Computed properties of CrCuSe4 (P2/m)

CrCuSe4 was built from CrAuSe4 (P2/m; itself a constructed crystal) by replacing Au by Cu.

Method
Our DFT code relaxed the cell in r2SCAN, with our DFT code's soft PAW datasets, plane waves to 500 eV, Gaussian smearing of 0.1 eV. That geometry also served for PBEsol+SOC (VASP). A copy was also relaxed with PBEsol (our DFT code).

Computing times, on virtual CPUs of a shared AMD EPYC server
Method | k-points | One run
r2SCAN (our DFT code) | 9×7×2 | 84 s on 2 CPUs
PBEsol (our DFT code) | 9×7×2 | 2.4 min on 1 CPU
PBEsol+SOC (VASP) | 9×7×2 | not given
r2SCAN (our DFT code, second run) | 9×7×2 | 61 s on 2 CPUs
HSE06 (our DFT code) | 9×7×2 | 89 s on 16 CPUs
PBEsol+DMFT (w2dynamics) | 10×8×6 | not given
One run is the wall time to compute the 12-atom cell from scratch, at fixed geometry with those k-points, plus any analysis of its bands, orbitals and charges, which differs between methods. DMFT's k-points and times are for primitive cells, which can have fewer atoms, and one run covers its bands and all the iterations of its loop.

r2SCAN tends to overstate a metal's moments. The density of states is a broadened average over interpolated bands, and can be 20% or more from the value at the Fermi level itself. Bulk CrCuSe4 was computed with one antiparallel order, which can lower its symmetry. At its relaxed geometry under PBEsol, the parallel order ends about 20 meV per magnetic atom higher, and no other order was tried.

Properties
Property | Method and value
Formation energy (eV/atom) | r2SCAN gives −0.401, PBEsol gives −0.251
Volume per atom (Å³) | r2SCAN gives 21.10, PBEsol gives 19.60
Bulk modulus (GPa) | PBEsol gives 46
Density of states within 0.4 eV of E_F (states/eV per atom) | r2SCAN gives 0.24, PBEsol gives 0.38, PBEsol+SOC gives 0.36

It has no band gap in r2SCAN. GAM in the program VASP disagrees on the volume per atom, giving 23.60 Å³. Dynamical mean-field theory (PBEsol+DMFT in w2dynamics; U = 4.5 eV and J = 0.7 eV on Cr d; U = 9.4 eV and J = 0.98 eV on Cu d; a static U of 3 eV on Se p) describes the paramagnet at 600 K. Such results depend on U and J, and some true Mott insulators stay metals. The paramagnet is a bad metal, in which d electrons of Cr scatter too strongly to form quasiparticles, so it has no mass enhancement. It has unscreened d moments of up to 3.1 μB.

Stability
At 0 K, r2SCAN finds no imaginary vibration at the zone centre.

Structure
data_CrCuSe4
_symmetry_space_group_name_H-M 'P2/m'
_symmetry_Int_Tables_number 10
_cell_length_a 5.134
_cell_length_b 3.626
_cell_length_c 6.807
_cell_angle_alpha 90
_cell_angle_beta 92.57
_cell_angle_gamma 90
loop_
_atom_site_label
_atom_site_fract_x
_atom_site_fract_y
_atom_site_fract_z
Cr1 0 0.5 0.5
Se1 0.3079 0 0.3881
Se2 0.7988 0.5 0.1568
Cu1 0 0 0